Relaxed structures: amorphous Ge20Te65.6Se14.4

A learned potential made each cell by melting and quenching, and set its density. DFT then relaxed only the atoms.

A cell of the glass (Ge16Se12Te53), relaxed in r2SCAN-D3:
81
Lattice="14.1801 0 0 0 14.1801 0 0 0 14.1801" pbc="T T T"
Ge 0.324 11.973 0.039
Te 5.815 1.283 0.347
Se 2.205 10.501 0.342
Ge 1.085 8.388 0.437
Te 9.685 2.951 0.591
Se 9.217 9.358 0.621
Te 12.334 2.277 0.985
Se 9.317 13.229 1.045
Ge 5.103 6.78 1.393
Te 2.505 6.555 1.679
Te 13.108 8.437 1.862
Ge 7.476 0.136 2.038
Te 13.218 4.718 1.961
Se 13.139 12.415 1.972
Se 6.04 4.674 2.114
Se 5.515 8.88 2.491
Ge 7.91 9.063 2.595
Te 3.139 0.197 2.783
Te 8.626 2.289 3.041
Te 2.375 2.818 3.036
Ge 13.66 10.549 3.346
Te 8.565 6.767 3.534
Te 6.266 12.751 3.808
Ge 4.634 3.867 3.878
Ge 11.062 7.399 4.149
Te 11.708 4.731 4.255
Te 8.343 11.049 4.261
Te 1.854 10.914 4.398
Se 13.509 0.284 4.694
Ge 1.541 13.565 4.73
Te 3.916 6.059 5.084
Se 12.046 10.666 5.098
Te 0.615 7.649 5.464
Te 5.866 2.321 5.632
Te 9.638 14.085 5.8
Te 7.704 4.266 6.176
Te 0.036 5.04 6.295
Se 10.781 7.524 6.621
Ge 12.715 8.856 6.559
Te 6.848 8.401 6.684
Ge 5.864 6.032 6.835
Te 2.435 0.216 7.005
Te 10.833 2.052 6.986
Se 4.619 11.705 6.978
Te 13.655 1.296 7.15
Te 2.723 4.066 7.569
Ge 2.189 11.646 7.734
Te 8.699 12.653 7.969
Ge 5.023 9.64 8.08
Se 2.856 8.704 8.323
Te 12.906 12.343 8.48
Te 6.429 13.944 8.644
Te 13.626 5.98 8.892
Te 13.177 9.58 9.006
Te 4.875 5.233 9.113
Te 11.035 5.048 9.277
Te 1.262 2.841 9.699
Te 7.801 5.648 10.131
Te 2.602 12.224 10.484
Te 7.522 1.625 10.571
Te 5.575 10.081 10.568
Te 8.476 8.333 10.686
Ge 0.021 12.634 10.719
Ge 2.929 9.404 10.756
Te 3.425 2.087 11.218
Te 9.821 0.337 11.353
Te 11.151 8.094 11.526
Te 9.168 11.841 11.536
Te 11.474 3.98 11.748
Te 2.751 6.292 11.74
Te 13.641 0.743 11.825
Se 13.244 11.149 12.377
Te 6.706 4.616 12.524
Te 5.808 13.54 12.529
Te 0.237 6.953 12.563
Te 2.898 3.905 13.244
Te 10.64 6.182 13.385
Te 6.346 7.238 13.391
Te 1.296 0.192 13.803
Ge 8.33 11.432 14.017
Te 5.731 11.288 14.132

A cell of the glass (Ge16Se11Te52), relaxed in r2SCAN-D3:
79
Lattice="14.061 0 0 0 14.061 0 0 0 14.061" pbc="T T T"
Te 2.397 3.83 0.021
Ge 11.753 4.6 0.075
Te 5.357 0.073 0.391
Te 10.771 8.859 0.507
Te 6.892 10.314 0.49
Ge 7.633 12.813 0.545
Te 1.218 13.336 0.588
Te 11.403 11.546 0.74
Te 1.183 9.507 0.779
Se 7.995 2.958 0.863
Se 13.241 3.042 1.13
Te 4.612 7.103 1.235
Te 1.915 6.956 1.616
Te 11.489 1.297 1.865
Te 10.125 5.458 1.942
Te 3.163 11.081 1.969
Ge 6.377 1.712 2.103
Te 2.227 1.146 2.637
Te 8.267 9.269 2.587
Se 8.917 13.163 2.574
Te 5.157 3.9 2.76
Te 11.842 7.441 2.805
Te 12.945 10.916 3.273
Ge 7.062 0.026 3.789
Te 3.969 9.113 3.841
Se 5.341 12.448 3.959
Te 1.918 3.809 4.054
Ge 6.346 10.24 4.254
Te 12.786 13.291 4.75
Te 1.402 13.792 4.873
Te 13.601 3.162 5.259
Ge 5.702 3.749 5.312
Te 8.477 6.564 5.416
Te 0.275 9.422 5.447
Te 12.859 5.846 5.5
Se 7.974 3.146 5.631
Se 10.342 10.014 5.646
Te 2.408 6.297 5.801
Te 5.487 6.342 5.8
Ge 7.548 0.827 6.043
Se 4.134 2.468 6.575
Se 6.747 10.09 6.643
Ge 8.696 8.726 6.788
Ge 12.331 9.868 6.927
Te 10.813 4.816 7.19
Te 9.479 13.698 7.251
Ge 5.715 1.058 7.653
Te 4.383 12.848 7.758
Se 12.545 11.821 8.295
Te 1.786 5.728 8.43
Te 1.424 0.393 8.519
Se 2.022 9.898 8.559
Te 12.152 8.073 8.935
Te 9.392 1.647 9.122
Te 5.534 7.413 9.095
Ge 9.49 8.232 9.134
Te 12.903 1.23 9.168
Te 12.677 3.988 9.166
Ge 2.971 7.829 9.431
Te 6.585 1.768 9.981
Te 8.869 5.894 10.121
Te 5.494 11.903 10.054
Ge 11.885 10.495 10.169
Te 9.313 10.236 10.798
Ge 1.652 10.473 10.862
Ge 2.396 0.661 10.959
Se 3.879 2.406 10.974
Te 6.243 8.808 11.385
Te 0.817 4.568 11.891
Te 3.455 12.317 11.902
Te 2.349 8.216 11.959
Te 13.466 11.211 12.079
Te 10.678 3.199 12.222
Te 7.854 6.795 12.531
Te 0.356 0.913 12.619
Te 9.035 13.638 12.581
Te 13.148 6.463 12.935
Te 4.753 5.042 13.295
Ge 9.737 1.627 13.997

A cell of the glass (Ge16Se12Te53), relaxed in r2SCAN-D3:
81
Lattice="14.1801 0 0 0 14.1801 0 0 0 14.1801" pbc="T T T"
Te 4.099 8.656 0.401
Te 4.766 1.027 0.57
Te 8.743 10.069 0.841
Te 3.59 12.628 0.774
Te 12.975 11.726 0.926
Te 5.969 6.114 1.028
Ge 13.322 1.935 1.392
Te 3.127 3.016 1.742
Te 10.786 1.54 1.978
Te 13.592 4.4 1.971
Te 7.482 3.87 2.08
Ge 7.26 8.108 2.219
Te 10.663 4.307 2.291
Te 0.439 0.105 2.772
Ge 3.289 8.507 2.955
Te 6.407 0.612 3.081
Te 12.487 7.913 3.128
Te 1.743 10.584 3.159
Te 5.626 12.106 3.269
Se 2.13 6.474 3.408
Te 9.23 10.908 3.401
Se 8.885 6.847 3.497
Te 2.417 1.623 3.96
Ge 10.235 8.664 4.247
Te 5.526 8.676 4.273
Ge 14.035 9.465 4.523
Ge 6.67 4.953 4.998
Te 12.672 11.582 5.167
Se 4.667 3.448 5.324
Se 8.659 3.326 5.55
Te 0.158 4.277 5.736
Ge 1.578 6.477 5.765
Te 10.717 0.278 5.948
Ge 5.278 12.132 5.887
Te 7.937 0.517 5.998
Te 0.463 13.116 6.333
Se 0.609 8.493 6.548
Se 4.602 0.153 6.61
Te 11.611 6.299 6.693
Te 7.699 11.833 6.722
Te 10.24 8.753 6.82
Se 3.788 10.515 6.821
Se 6.882 5.93 7.307
Ge 3.756 4.108 7.359
Se 3.271 6.435 7.401
Te 1.457 2.85 7.746
Ge 8.418 4.207 7.769
Te 10.926 12.712 8.104
Ge 3.212 11.735 8.792
Te 10.618 5.002 8.852
Te 0.64 12.131 8.948
Ge 4.657 13.764 8.937
Te 6.015 8.646 9.095
Te 7.368 2.436 9.406
Ge 4.984 3.432 9.41
Te 12.804 1.503 9.515
Te 6.904 12.692 9.907
Se 13.022 8.577 10.061
Te 10.426 0.228 10.188
Te 9.318 10.156 10.225
Te 3.497 1.459 10.345
Te 14.159 5.032 10.341
Te 4.418 10.253 10.782
Se 2.391 8.617 10.904
Te 7.77 7.954 11.069
Te 5.24 5.229 11.308
Te 11.713 10.285 11.55
Ge 12.938 3.081 11.578
Ge 13.081 6.905 11.709
Te 10.546 3.79 12.397
Te 2.267 12.828 12.425
Te 6.751 13.158 12.669
Te 3.027 4.897 12.843
Te 10.839 6.487 12.994
Ge 2.37 7.435 13
Te 14.095 1.37 13.151
Te 0.529 10.774 13.171
Te 8.745 0.717 13.576
Te 7.296 3.149 13.552
Se 0.117 7.501 13.756
Te 10.557 12.195 13.865

A cell of the glass (Ge16Se11Te52), relaxed in r2SCAN-D3:
79
Lattice="14.061 0 0 0 14.061 0 0 0 14.061" pbc="T T T"
Ge 10.68 8.137 0.095
Te 6.159 9.488 0.257
Te 13.307 8.201 0.354
Ge 12.745 10.765 0.593
Te 9.174 1.77 1.015
Te 3.723 8.557 1.329
Te 4.562 5.86 1.466
Te 2.784 11.927 1.48
Te 10.398 11.375 1.711
Se 7.022 6.22 1.965
Te 0.108 12.222 2.13
Te 6.698 12.514 2.326
Te 4.518 2.152 2.379
Te 9.779 8.794 2.452
Se 11.085 1.462 2.809
Se 11.725 5.115 2.851
Te 1.91 2.395 3.338
Te 0.409 8.14 3.414
Te 6.057 10.153 3.645
Te 5.105 0.042 4.102
Ge 10.586 3.43 4.111
Se 8.21 3.497 4.124
Ge 12.974 6.291 4.51
Te 13.116 0.297 4.842
Te 9.188 13.756 5.014
Te 5.377 5.457 5.459
Te 11.595 10.145 5.581
Te 2.857 1.696 5.884
Te 0.599 4.783 5.9
Se 1.202 8.261 5.901
Te 1.458 12.039 5.88
Te 8.899 7.265 6.037
Ge 11.508 7.591 6.044
Ge 7.861 4.818 6.098
Te 7.239 10.595 6.118
Ge 11.106 0.807 6.366
Te 4.312 11.309 6.527
Te 11.158 3.406 6.626
Ge 13.958 10.087 6.709
Te 5.198 7.852 6.773
Ge 0.722 0.388 6.979
Te 7.59 0.294 7.15
Te 4.57 13.548 8.207
Se 13.869 5.293 8.341
Ge 12.473 7.229 8.286
Te 7.896 3.501 8.431
Se 11.394 14.004 8.571
Te 3.185 7.202 8.726
Ge 9.134 13.32 8.999
Te 9.352 10.746 9.075
Te 4.283 2.735 9.197
Te 13.532 9.439 9.221
Se 10.422 6.697 9.47
Te 3.268 9.876 9.506
Te 2.203 13.084 9.67
Te 6.939 5.781 9.753
Te 6.581 10.539 9.806
Se 0.218 2.154 9.888
Ge 2.397 1.511 10.579
Se 10.875 2.989 10.822
Te 7.836 0.332 11.014
Ge 5.143 4.385 11.077
Ge 11.11 5.303 11.231
Te 2.865 5.689 11.595
Ge 13.085 2.957 11.782
Se 13.358 5.356 11.983
Te 6.763 7.837 12.149
Te 10.158 9.745 12.105
Te 12.407 11.411 12.123
Te 6.712 12.061 12.117
Te 2.693 9.261 12.22
Te 2.501 12.119 12.76
Te 3.125 1.332 13.088
Te 6.497 3.431 13.141
Te 10.897 0.126 13.468
Te 2.063 3.873 13.669
Te 10.1 5.552 13.714
Ge 7.425 5.815 13.713
Te 13.29 1.377 13.854

A cell of the glass (Ge16Se12Te53), relaxed in r2SCAN-D3:
81
Lattice="14.1801 0 0 0 14.1801 0 0 0 14.1801" pbc="T T T"
Te 1.365 3.474 0.214
Te 10.266 13.234 0.44
Te 5.471 3.389 0.515
Te 7.393 1.407 0.722
Te 6.606 7.376 1.106
Te 8.522 9.456 1.094
Te 3.019 6.341 1.455
Te 3.367 12.599 1.486
Te 11.947 2.997 1.581
Te 6.913 11.56 1.605
Te 0.43 9.588 1.68
Te 3.367 2.068 1.771
Se 11.91 9.526 1.752
Te 3.492 9.674 1.8
Te 8.555 5.609 1.966
Te 12.2 12.7 2.166
Ge 0.555 7.04 2.554
Te 13.319 1.084 2.976
Te 9.644 2.724 3.054
Te 1.725 13.049 3.637
Te 5.631 0.925 3.663
Te 6.534 4.184 3.701
Ge 11.747 9.021 4.043
Te 11.984 6.437 4.118
Te 1.158 3.877 4.311
Ge 3.253 9.381 4.465
Ge 3.117 5.727 4.844
Se 1.512 7.704 4.863
Te 8.465 13.818 5.02
Se 9.746 9.666 5.17
Se 13.326 10.321 5.28
Se 5.211 8.461 5.55
Te 3.289 11.768 5.489
Te 3.877 1.173 5.733
Te 10.975 3.114 5.766
Te 7.536 5.678 5.796
Ge 10.135 5.661 5.881
Te 10.943 13.587 6.243
Ge 13.733 3.582 6.308
Ge 11.305 11.038 6.347
Te 0.535 1.246 6.906
Te 6.867 13.07 7.128
Te 5.808 2.419 7.364
Se 3.579 5.51 7.361
Te 7.512 10.485 7.678
Ge 4.536 7.722 7.75
Te 10.236 6.954 8.158
Te 13.67 5.19 8.289
Ge 11.248 2.274 8.817
Te 11.758 10.467 8.812
Se 2.894 9.061 8.858
Te 3.486 13.328 8.884
Se 6.386 7.503 9.097
Te 13.392 0.419 9.213
Se 9.403 0.77 9.26
Ge 1.938 5.643 9.344
Ge 4.614 1.444 9.423
Se 7.468 4.174 9.634
Te 9.209 10.968 9.787
Ge 9.511 5.365 10.098
Te 2.75 3.071 10.506
Ge 8.08 2.119 10.701
Te 13.233 7.753 10.738
Ge 1.052 1.12 11.049
Ge 3.997 8.837 11.024
Te 11.35 3.76 11.109
Se 6.037 1.042 11.291
Te 4.527 6.339 11.513
Te 6.276 10.094 11.489
Te 2.677 13.307 11.516
Te 8.862 7.037 12.04
Te 11.55 13.296 12.026
Te 0.153 5.81 12.437
Te 11.77 9.294 12.437
Te 13.484 11.498 12.584
Se 2.32 9.264 12.693
Te 9.326 2.591 12.943
Ge 2.469 6.89 13.098
Te 6.128 12.268 13.167
Te 13.953 1.481 13.266
Te 10.525 6.404 14.074

A cell of the glass (Ge16Se11Te52), relaxed in r2SCAN-D3:
79
Lattice="14.061 0 0 0 14.061 0 0 0 14.061" pbc="T T T"
Te 5.206 1.023 0.043
Te 10.838 5.443 0.087
Te 6.894 4.434 1.067
Se 4.885 8.282 1.121
Te 11.739 8.609 1.203
Se 6.642 11.394 1.293
Ge 8.977 0.476 1.642
Te 13.092 4.682 1.614
Te 10.277 12.218 1.613
Te 1.72 1.451 1.697
Te 13.472 10.714 1.732
Ge 9.376 4.285 1.839
Te 1.655 9.154 1.91
Ge 5.415 13.271 1.927
Se 10.481 2.162 2.326
Te 13.534 0.196 2.534
Te 3.468 5.229 2.623
Te 7.2 0.341 3.47
Te 1.451 3.583 3.514
Te 3.541 12.534 3.617
Ge 12.119 5.045 4.041
Te 9.61 5.691 4.005
Ge 9.876 11.585 4.14
Te 6.169 7.429 4.379
Te 6.224 3.372 4.515
Se 7.681 10.737 4.457
Se 11.157 9.708 4.893
Se 0.277 13.622 4.984
Te 4.207 9.041 5.242
Se 10.231 13.539 5.431
Te 13.383 6.784 5.524
Te 12.102 2.884 5.621
Te 3.803 0.245 5.68
Ge 5.674 5.442 5.964
Te 0.892 9.706 6.237
Se 3.321 5.175 6.302
Ge 12.399 13.116 6.301
Te 7.873 2.114 6.505
Ge 12.573 10.675 6.579
Te 6.168 13.365 6.775
Te 8.053 9.897 6.888
Te 0.125 3.343 7.329
Te 11.437 6.584 7.432
Te 5.391 10.382 7.521
Se 7.011 5.917 7.809
Te 1.946 11.694 7.891
Te 3.039 6.883 8.145
Te 12.321 0.191 8.626
Se 11.942 9.996 8.802
Te 7.476 3.517 8.87
Ge 12.698 4.825 8.915
Te 8.593 0.679 9.404
Ge 6.14 13.998 9.414
Te 4.445 1.855 9.745
Te 8.685 7.922 9.948
Ge 11.844 12.063 9.999
Te 2.462 5.001 10.11
Te 2.195 0.246 10.162
Te 11.016 3.513 10.406
Te 1.829 10.234 10.37
Te 0.027 6.013 10.824
Te 5.78 11.87 10.883
Se 4.96 7.535 11.307
Te 9.538 11.936 11.283
Ge 3.216 12.26 11.454
Ge 9.705 9.389 11.88
Te 13.647 12.346 11.905
Ge 7.211 7.123 11.959
Te 13.161 2.777 12.054
Te 7.598 4.572 12.468
Te 12.092 8.588 12.537
Te 12.183 0.39 13.033
Te 1.589 8.545 13.214
Te 7.815 0.722 13.349
Ge 3.822 7.219 13.379
Ge 5.148 10.363 13.702
Te 8.059 8.755 13.806
Te 3.265 4.732 13.909
Te 2.823 12.073 14.002
